Relaxed structures: Fm-3m VN(100) on Pnma LaLuO3(100)

6 cells of VN(100) on 1 of LaLuO3(100), with [011] along [001]; the film is strained by −0.3% and −4.6% in the plane and +1.6% along its normal. The learned potential PET-MAD placed the film on the substrate, for up to three pairs of terminations. DFT then relaxed up to 6 Å on each side of the interface, with the rest of the substrate held and the rest of the film rigid, and the same atoms of each slab alone.

The strained slab of Fm-3m VN(100) alone (36 N and 36 V atoms), relaxed in r2SCAN+rVV10:
72
Lattice="5.7778 0 0 0 8.2952 0 0 0 24" pbc="T T F"
N 3.504 0.642 6.626
N 0.612 3.407 6.64
N 3.505 3.435 6.633
N 0.615 6.192 6.627
N 0.596 0.667 6.658
N 3.477 6.18 6.677
V 2.093 2.032 6.941
V 4.935 2.047 6.934
V 2.039 4.783 6.941
V 4.96 4.819 6.94
V 4.925 7.544 6.942
V 2.026 7.597 6.946
V 0.676 0.612 8.743
V 3.413 0.704 8.746
V 3.424 3.345 8.741
V 0.58 3.49 8.735
V 0.531 6.164 8.748
V 3.617 6.202 8.757
N 4.953 2.022 8.872
N 1.975 2.059 8.91
N 2.069 4.841 8.886
N 4.893 4.75 8.905
N 2.071 7.5 8.899
N 4.942 7.641 8.899
N 0.655 0.632 10.921
N 3.436 0.666 10.919
N 3.45 3.392 10.922
N 0.599 3.452 10.924
N 0.533 6.181 10.917
N 3.589 6.192 10.919
V 4.953 1.988 11.089
V 1.954 2.068 11.09
V 4.894 4.706 11.094
V 2.073 4.932 11.086
V 2.079 7.409 11.088
V 4.952 7.702 11.091
V 0.593 0.657 13.043
V 3.482 0.657 13.043
N 2.038 2.039 13.043
N 4.926 2.039 13.043
V 0.593 3.422 13.043
V 3.482 3.422 13.043
N 2.038 4.805 13.043
N 4.926 4.805 13.043
V 0.593 6.187 13.043
V 3.482 6.187 13.043
N 2.038 7.57 13.043
N 4.926 7.57 13.043
N 0.594 0.652 15.093
N 3.483 0.652 15.093
N 0.594 3.417 15.093
N 3.483 3.417 15.093
N 0.594 6.182 15.093
N 3.483 6.182 15.093
V 2.037 2.034 15.245
V 4.926 2.034 15.245
V 2.037 4.799 15.245
V 4.926 4.799 15.245
V 2.037 7.564 15.245
V 4.926 7.564 15.245
V 0.591 0.658 17.047
V 3.48 0.658 17.047
V 0.591 3.423 17.047
V 3.48 3.423 17.047
V 0.591 6.188 17.047
V 3.48 6.188 17.047
N 2.038 2.042 17.32
N 4.927 2.042 17.32
N 2.038 4.808 17.32
N 4.927 4.808 17.32
N 2.038 7.573 17.32
N 4.927 7.573 17.32
